Relaxed structures: amorphous Hf41Al28La20Nb11 oxide

A learned potential made each cell by melting and quenching, and DFT then relaxed it at 0 K.

A cell of the glass, with its volume free (Al9Hf14La7Nb4O62), relaxed in r2SCAN+rVV10:
96
Lattice="10.9518 0 0 0 10.9518 0 0 0 10.9518" pbc="T T T"
O 5.334 0.126 0.171
O 3.763 8.642 0.324
O 0.958 6.995 0.502
Hf 3.42 4.023 0.563
O 10.021 3.516 0.699
La 0.448 1.59 0.831
O 5.29 4.897 0.871
Al 5.191 9.527 0.907
O 8.476 5.423 1.066
O 2.426 10.902 1.073
Hf 8.012 7.382 1.311
O 6.818 9.038 1.367
Hf 3.019 6.989 1.502
Hf 4.109 1.16 1.607
O 9.767 0.143 1.756
O 2.401 2.616 1.872
Al 0.165 7.32 2.019
Al 9.685 4.569 2.052
O 9.679 8.339 2.133
O 2.859 5.111 2.278
O 4.909 2.881 2.411
O 4.832 10.263 2.506
O 1.639 7.935 2.707
O 10.722 5.768 2.791
O 4.372 7.769 2.866
La 6.451 4.619 3.027
O 7.071 6.998 2.996
Al 9.585 9.929 3.057
O 8.736 3.73 3.209
Hf 3.278 3.448 3.606
Hf 6.071 8.762 3.558
O 3.425 1.121 3.736
O 7.947 9.908 3.816
La 2.653 9.701 3.879
O 4.446 5.277 4.297
O 10.878 9.92 4.269
O 6.744 1.427 4.442
O 9.407 1.488 4.683
La 0.701 5.832 5.027
Nb 8.816 3.228 5.103
O 1.991 3.818 5.058
O 2.577 7.466 5.135
O 4.863 9.84 5.055
Hf 4.975 1.022 5.166
O 4.528 3.003 5.236
O 7.254 4.401 5.239
O 5.893 7.596 5.331
Hf 8.011 0.23 5.495
Nb 4.19 6.686 5.498
O 10.18 7.59 5.624
O 10.126 4.293 5.794
Hf 10.854 9.551 6.241
O 7.933 9.164 6.33
O 1.808 9.893 6.412
O 6.292 0.269 6.709
O 3.41 1.194 6.71
O 8.12 2.445 6.83
Hf 3.198 3.25 6.763
Al 8.894 7.756 6.829
O 9.749 0.149 6.917
O 3.471 5.384 6.869
Hf 5.869 9.162 7.063
O 4.411 7.674 7.32
La 6.642 4.486 7.442
Al 2.859 10.706 7.539
O 1.377 3.249 7.718
O 7.891 6.737 7.827
O 10.227 8.426 7.948
O 4.78 3.181 7.991
O 4.376 10.097 8.113
Hf 9.298 1.578 8.325
O 1.306 6.004 8.417
Hf 3.394 6.551 8.662
O 6.813 9.135 8.871
La 5.358 1.151 9.027
O 9.815 3.437 8.975
Nb 0.617 4.307 9.024
O 5.197 5.703 8.957
O 2.199 0.167 9.144
O 2.164 8.224 9.181
O 7.711 1.059 9.299
Al 7.613 7.669 9.309
Hf 0.113 7.533 9.632
O 7.384 4.307 9.794
O 10.154 5.691 9.767
O 10.278 0.848 9.901
O 1.598 3.71 10.443
Al 9.025 4.439 10.416
Al 6.105 5.368 10.399
O 9.031 8.07 10.368
Nb 2.204 9.762 10.415
O 3.199 5.93 10.637
O 0.424 9.447 10.65
O 6.77 6.954 10.667
O 4.086 2.3 10.803
La 8.586 10.456 10.802

A cell of the glass, with its volume free (Al11Hf15La7Nb4O67), relaxed in r2SCAN+rVV10:
104
Lattice="11.0282 0 0 0 11.0282 0 0 0 11.0282" pbc="T T T"
O 9.528 10.182 0.251
O 5.294 2.649 0.4
Hf 7.347 2.457 0.487
O 6.994 8.478 0.557
O 7.489 4.473 0.721
O 5.398 10.659 0.812
O 3.178 1.137 0.907
Hf 4.937 8.767 0.901
Nb 1.953 4.923 0.958
Al 10.099 8.633 1.112
O 9.366 2.704 1.218
Hf 1.869 8.138 1.259
O 7.772 0.684 1.415
O 0.338 4.356 1.387
O 7.865 6.537 1.891
O 5.063 4.924 2.147
O 0.131 7.372 2.103
O 3.376 9.335 2.123
Hf 4.459 2.838 2.204
O 2.76 6.434 2.163
Al 6.786 5.16 2.255
O 0.918 9.815 2.335
La 10.13 0.748 2.377
Al 7.423 8.186 2.499
O 6.441 2.383 2.631
O 2.694 3.873 2.554
O 5.529 7.751 2.601
O 9.165 8.906 2.647
Nb 2.56 0.037 2.753
O 1.273 1.384 2.912
La 9.756 4.809 3.018
Al 6.92 0.686 3.076
O 6.797 9.911 3.056
O 3.97 1.254 3.428
O 7.548 4.61 3.722
Nb 3.716 5.439 3.698
O 8.534 0.647 3.949
Hf 10.943 8.065 4.029
O 10.27 3.039 4.338
O 4.498 3.809 4.301
O 7.409 7.882 4.391
Al 5.631 7.996 4.391
O 2.637 10.691 4.644
O 6.16 0.81 4.723
O 10.118 6.451 4.727
Hf 8.186 9.823 4.697
La 1.904 2.719 4.773
O 2.225 5.171 4.822
O 4.535 6.679 4.883
O 10.167 9.615 5.029
La 6.653 3.179 5.263
O 1.44 8.157 5.264
Hf 4.516 0.172 5.57
O 5.345 9.263 5.586
O 0.42 1.322 6.017
Al 10.041 2.394 5.988
O 3.829 1.99 6.211
O 8.45 1.943 6.625
La 0.947 10.211 6.558
O 6.987 5.103 6.714
La 2.542 6.67 6.749
O 8.006 9.848 6.653
La 9.078 5.984 6.863
O 10.473 3.803 6.97
O 5.819 0.25 7.298
O 3.368 10.182 7.307
O 4.105 4.885 7.643
Hf 6.019 9.24 7.636
O 7.174 7.592 7.734
O 4.496 7.702 7.785
Hf 4.099 2.892 7.931
O 6.114 2.827 7.963
Hf 5.772 6.079 7.981
O 9.994 7.971 7.959
Al 9.051 9.446 8.025
Hf 7.338 1.311 8.187
O 2.029 2.892 8.208
O 0.839 5.71 8.201
Al 0.587 3.972 8.261
O 1.716 8.244 8.455
O 10.384 10.509 8.515
Nb 3.136 9.395 9.004
O 7.711 10.081 9.01
O 3.864 1.502 9.409
O 9.333 5.655 9.36
Hf 11.006 7.062 9.505
O 5.033 9.59 9.482
O 1.885 10.773 9.608
O 8.596 2.166 9.787
O 0.291 3.351 9.863
O 6.206 6.099 9.878
O 6.491 0.987 10.13
Hf 1.988 1.94 10.158
Al 0.038 10.481 10.154
Al 10.084 2.483 10.661
Al 4.782 1.017 10.846
Hf 7.962 6.211 10.755
O 3.318 8.31 10.804
O 0.198 1.09 10.923
O 2.782 3.688 10.877
O 1.432 6.44 10.916
O 9.507 7.509 10.936
O 0.526 8.867 10.866
Hf 7.46 10.345 10.988

A cell of the glass, with its volume free (Al10Hf15La8Nb4O67), relaxed in r2SCAN+rVV10:
104
Lattice="11.1171 0 0 0 11.1171 0 0 0 11.1171" pbc="T T T"
La 7.008 0.59 0.109
O 1.635 8.316 0.14
O 9.989 3.757 0.348
O 1.495 4.733 0.34
O 4.415 3.831 0.411
O 3.794 10.047 0.513
O 9.337 0.532 0.567
Hf 10.621 5.624 0.623
O 8.745 6.47 0.706
O 6.243 7.228 1.041
Nb 3.825 2.055 1.173
O 2.185 1.135 1.258
Hf 5.171 8.988 1.367
O 7.507 9.451 1.379
O 7.693 2.515 1.61
Hf 9.56 9.774 1.724
O 0.3 6.79 2.022
O 3.612 7.797 1.979
Al 9.156 1.564 2.094
O 6.592 4.918 2.13
O 0.39 10.081 2.082
O 10.95 1.705 2.24
La 4.351 5.636 2.217
Hf 1.68 8.39 2.184
O 5.128 1.435 2.349
O 3.249 3.327 2.514
Hf 7.736 6.741 2.473
Al 1.34 0.401 2.711
Al 7.738 3.784 2.942
O 8.845 0.104 3.08
O 9.174 8.203 3.066
O 8.836 5.223 3.231
O 5.25 9.835 3.176
O 2.453 10.185 3.346
O 9.122 2.683 3.623
Al 10.929 2.522 3.898
O 0.536 4.137 3.895
Al 5.473 1.91 4.026
O 1.391 1.568 4.096
O 6.729 7.337 4.08
O 1.464 7.552 4.06
La 7.402 9.741 4.234
O 6.681 3.216 4.316
Hf 2.398 3.467 4.338
O 3.403 5.176 4.423
La 10.6 6.32 4.367
O 4.203 7.681 4.535
Hf 3.804 9.682 4.736
O 6.494 0.764 4.821
O 4.1 2.304 5.064
Hf 8.167 1.822 5.255
Hf 2.625 6.792 5.507
O 10.355 2.334 5.711
Hf 5.719 7.341 5.829
O 8.68 0.004 5.945
O 5.603 9.378 5.908
O 1.034 5.852 6.206
O 2.014 3.03 6.332
O 8.321 8.479 6.31
O 2.579 8.67 6.298
O 3.375 10.979 6.252
O 6.941 5.777 6.447
Al 3.112 1.569 6.507
La 5.506 3.905 6.848
O 4.213 6.21 6.786
O 7.654 2.587 7.007
O 10.844 10.051 7.174
Nb 0.298 2.414 7.298
O 9.75 6.01 7.268
Nb 9.04 9.928 7.378
O 1.517 0.983 7.589
Hf 8.069 6.858 7.726
Hf 1.733 9.901 7.727
O 4.289 1.992 7.796
O 5.946 7.747 7.931
Hf 0.443 6.002 8.123
La 5.359 10.037 8.187
O 0.796 8.003 8.333
Al 8.272 1.744 8.435
O 0.352 3.887 8.431
O 7.788 0.015 8.464
O 10.047 1.641 8.473
O 2.495 5.58 8.76
Hf 4.37 6.697 8.81
O 8.626 8.601 8.813
O 5.2 4.751 8.944
O 3.468 8.508 9.04
O 3.289 10.911 9.083
Al 3.664 1.482 9.338
O 7.514 6.347 9.582
O 1.037 10.074 9.696
O 7.515 2.429 9.823
O 10.885 6.548 10.038
O 2.549 2.627 10.071
Al 0.254 8.403 10.083
Nb 2.925 4.602 10.349
O 6.239 9.369 10.361
Al 2.703 9.566 10.36
O 4.828 1.414 10.678
Hf 7.843 8.083 10.688
La 6.896 4.413 10.816
O 3.965 6.169 10.791
La 0.133 2.014 10.89
O 9.825 8.834 11.05

A cell of the glass, with its volume free (Al10Hf15La6Nb4O64), relaxed in r2SCAN+rVV10:
99
Lattice="10.856 0 0 0 10.856 0 0 0 10.856" pbc="T T T"
Hf 7.626 6.46 0.206
Al 10.401 4.409 0.31
O 3.002 3.454 0.503
O 0.925 5.491 0.485
O 4.035 6.106 0.454
Hf 4.236 8.229 0.605
Hf 8.951 1.633 0.732
Al 6.641 3.615 0.739
O 8.799 7.958 0.849
O 9.44 10.511 0.818
Hf 7.53 9.5 0.888
O 9.211 5.444 1.146
O 10.5 2.916 1.243
Al 5.271 0.712 1.343
O 3.453 0.876 1.404
O 7.18 0.642 1.494
O 5.278 9.728 1.52
O 5.476 2.57 1.729
La 0.117 7.431 1.729
O 2.515 8.359 1.663
O 6.568 5.335 1.789
O 7.964 3.264 1.883
Al 4.846 5.692 2.02
Hf 3.253 2.61 2.272
O 4.715 7.313 2.634
O 7.224 8.805 2.855
O 9.295 1.44 2.985
O 4.034 4.513 2.997
O 1.444 2.144 3.072
Al 10.63 2.724 3.139
Hf 8.467 5.081 3.105
Al 3.092 7.79 3.22
Hf 7.124 1.948 3.327
Al 5.587 9.428 3.447
O 5.602 0.418 3.468
O 10.532 4.515 3.547
O 9.264 6.923 3.458
O 1.784 6.763 3.704
O 3.859 9.031 4.207
O 3.583 2.198 4.415
O 8.227 3.617 4.449
O 9.382 9.359 4.497
O 5.888 3.071 4.596
Al 4.191 3.875 4.639
O 7.203 6.043 4.597
Nb 7.968 7.988 4.567
Hf 9.508 0.507 4.897
Hf 0.872 5.462 4.941
Hf 1.778 1.293 5.037
O 10.69 2.174 5.033
O 0.704 10.438 4.96
O 7.61 1.007 5.072
O 6.355 8.931 5.13
O 2.527 4.36 5.257
O 3.211 0.039 5.806
La 5.318 0.96 5.851
Hf 6.992 4.429 5.858
O 0.194 7.061 5.926
O 4.827 4.526 6.149
Nb 3.527 9.011 6.201
O 3.765 7.127 6.312
Hf 10.661 9.05 6.269
O 8.613 7.984 6.408
O 9.732 0.025 6.882
O 1.708 1.98 6.928
O 0.718 4.584 6.893
O 8.593 4.752 7.117
O 1.829 8.962 7.132
Al 4.611 5.916 7.198
Hf 2.619 3.716 7.29
O 4.825 9.51 7.348
O 6.294 6.144 7.531
La 10.267 2.624 7.787
O 6.711 3.405 7.817
O 6.691 0.576 7.873
La 6.987 8.638 7.948
O 4.286 2.225 8.126
La 10.297 6.208 8.103
O 10.464 8.653 8.294
O 3.633 5.167 8.434
Al 7.361 5.013 8.537
Nb 6.083 1.878 8.937
O 1.749 3.493 9.116
O 8.19 6.557 9.173
O 1.688 6.812 9.161
Nb 1.646 8.707 9.173
O 1.17 10.679 9.209
O 9.869 4.235 9.518
O 9.788 1.337 9.728
O 7.99 9.729 9.682
Hf 9.993 10.188 9.716
O 3.389 9.047 9.847
La 2.785 1.334 9.919
O 6.659 4.767 10.197
Hf 2.564 5.085 10.226
O 5.157 0.9 10.34
O 7.343 2.371 10.396
O 0.431 8.747 10.647
O 6.248 7.941 10.832

A cell of the glass, with its volume free (Al10Hf14La8Nb4O65), relaxed in r2SCAN+rVV10:
101
Lattice="10.8938 0 0 0 10.8938 0 0 0 10.8938" pbc="T T T"
La 6.401 2.955 0.035
Al 1.692 9.362 0.011
O 3.973 2.253 0.133
Al 3.362 3.943 0.226
O 1.592 4.473 0.156
O 0.109 9.978 0.182
Al 6.475 7.891 0.44
O 4.917 4.705 0.485
O 10.481 2.47 0.672
O 2.045 7.779 0.706
O 7.843 8.929 0.722
Hf 0.598 6.332 0.756
O 4.755 7.23 0.897
O 3.017 10.166 0.867
O 10.048 4.851 0.965
O 9.005 0.153 1.293
O 6.454 0.844 1.47
Hf 9.724 9.042 1.553
Al 5.653 5.693 1.72
Hf 0.781 3.481 2.017
Hf 3.651 8.47 1.985
O 2.908 3.69 2.092
O 6.874 4.343 2.227
O 6.876 6.997 2.185
La 3.62 1.27 2.298
O 10.363 7.265 2.377
O 1.267 5.498 2.56
O 5.293 9.235 2.644
O 1.288 1.68 2.765
La 8.856 5.556 2.898
O 0.332 9.723 2.941
Hf 7.796 0.404 3.064
Al 2.989 5.257 3.223
O 4.811 5.255 3.232
O 8.495 9.233 3.248
O 3.009 7.185 3.323
O 10.435 3.694 3.736
O 7.5 2.283 3.817
O 4.917 2.413 3.842
Hf 6.741 8.416 3.801
Nb 6.032 3.8 4.038
O 2.713 10.64 4.127
Hf 0.736 0.349 4.186
O 9.514 0.783 4.293
La 0.953 7.832 4.279
O 6.638 10.389 4.466
O 2.516 4.648 4.792
O 7.941 4.436 4.858
Hf 9.098 2.639 5.081
O 7.638 7.007 5.2
O 5.24 7.957 5.209
O 10.577 6.112 5.313
Hf 0.761 4.286 5.515
O 0.539 2.123 5.73
O 5.377 4.546 5.71
O 0.255 9.83 5.729
La 4.454 10.331 5.745
Hf 8.83 5.687 6.363
Nb 5.77 6.588 6.415
O 2.345 8.24 6.392
O 4.982 1.85 6.526
O 9.796 3.961 6.538
O 8.077 1.865 6.706
La 8.962 10.324 6.912
O 6.541 10.668 7.109
O 2.131 0.217 7.191
O 1.638 4.255 7.337
O 4.206 6.053 7.346
O 7.086 5.409 7.432
Nb 1.383 9.404 7.367
Hf 4.049 3.901 7.477
Nb 6.429 1.693 7.628
Hf 1.009 2.018 7.845
O 6.178 7.799 7.774
O 10.575 8.676 7.987
O 4.419 9.592 8.008
O 2.997 2.351 8.114
O 10.362 0.684 8.227
O 9.146 6.404 8.315
O 5.72 3.339 8.501
Al 6.185 9.484 8.472
O 7.941 9.782 8.972
O 0.043 3.482 9.136
Al 1.45 4.669 9.137
Al 7.68 5.717 9.104
Al 10.359 7.368 9.107
O 2.128 9.117 9.234
O 3.284 4.686 9.319
La 4.033 7.355 9.296
O 6 0.868 9.394
O 0.871 6.32 9.414
La 3.573 0.471 9.454
O 1.363 1.167 9.79
O 8.2 4.274 9.95
O 8.42 1.515 10.071
O 6.677 6.583 10.191
O 5.701 9.201 10.261
Hf 10.358 0.847 10.373
Al 9.763 3.713 10.463
O 10.089 7.619 10.817
Hf 7.367 10.728 10.75

A cell of the glass, with its volume free (Al10Hf15La7Nb3O63), relaxed in r2SCAN+rVV10:
98
Lattice="10.8849 0 0 0 10.8849 0 0 0 10.8849" pbc="T T T"
O 0.427 7.001 0.08
Hf 5.165 7.846 0.148
Hf 6.491 1.634 0.25
O 6.93 8.755 0.261
O 1.819 4.683 0.41
Al 9.677 7.299 0.587
O 0.028 0.488 0.672
La 4.029 4.28 0.867
La 2.971 0.469 0.97
O 9.634 8.981 0.982
O 7.767 0.304 1.226
Al 1.366 6.109 1.276
O 4.121 9.168 1.347
O 10.787 3.111 1.417
O 5.656 6.295 1.406
Al 7.954 9.499 1.424
Hf 9.295 1.656 1.713
O 8.78 6.33 1.693
O 2.922 6.733 1.733
Al 10.862 9.983 1.711
O 4.93 1.78 1.864
O 7.461 2.669 1.998
O 1.479 9.342 2.282
Al 2.966 8.323 2.373
O 0.554 5.679 2.775
O 9.849 10.768 2.905
O 7.967 8.805 3.03
Al 5.753 5.931 3.101
O 2.165 0.793 3.246
O 5.161 4.286 3.159
Al 8.482 7.107 3.216
Hf 0.361 3.808 3.345
Hf 6.066 2.381 3.413
O 9.585 2.47 3.474
O 2.517 3.58 3.515
O 7.127 6.379 4.039
O 3.099 8.711 4.094
Al 1.942 10.088 4.123
O 4.408 6.388 4.22
O 6.539 0.786 4.465
O 9.648 7.443 4.519
Hf 9.362 9.593 4.52
Nb 3.745 4.689 4.77
Nb 2.624 1.808 4.926
O 0.488 9.492 4.941
O 0.767 2.418 5.02
O 4.445 2.68 4.975
O 10.104 4.346 5.044
O 7.224 3.477 5.072
Hf 9.027 2.494 5.388
O 2.819 0.091 5.501
O 9.104 0.476 5.495
O 2.084 5.165 5.534
La 5.252 8.551 5.48
La 1.037 7.338 5.732
O 7.717 9.293 5.707
Al 7.295 0.154 5.934
La 8.348 5.978 6.176
O 4.736 4.796 6.443
O 2.47 2.665 6.732
Hf 0.666 3.826 6.676
Hf 6.137 3.247 6.825
O 7.564 1.696 6.961
O 6.295 7.161 6.985
O 5.94 10.415 6.974
O 10.801 5.668 7.082
O 3.644 7.745 7.097
O 9.867 2.804 7.224
O 9.284 7.564 7.54
O 4.912 2.069 7.92
O 7.193 4.448 7.903
O 1.128 7.894 8.09
O 3.271 10.717 8.12
Hf 4.797 6.312 8.153
Nb 5.046 0.127 8.583
Hf 3.176 2.966 8.634
O 1.437 4.052 8.558
Hf 8.882 1.511 8.698
La 7.634 8.74 8.666
Hf 10.579 6.642 8.842
Hf 2.784 8.787 8.764
O 9.562 10.51 8.981
O 4.118 4.599 9.057
O 7.027 0.627 9.294
O 0.073 1.72 9.284
O 5.052 9.196 9.278
O 6.156 6.641 9.598
O 10.046 4.788 9.737
Al 0.201 0.045 9.826
O 3.601 7.22 9.756
O 8.894 7.138 9.938
O 1.637 9.943 10.035
Hf 0.52 3.444 10.348
O 4.763 0.79 10.388
O 2.536 2.389 10.439
O 8.565 2.38 10.51
La 7.702 4.961 10.452
O 5.943 3.492 10.7
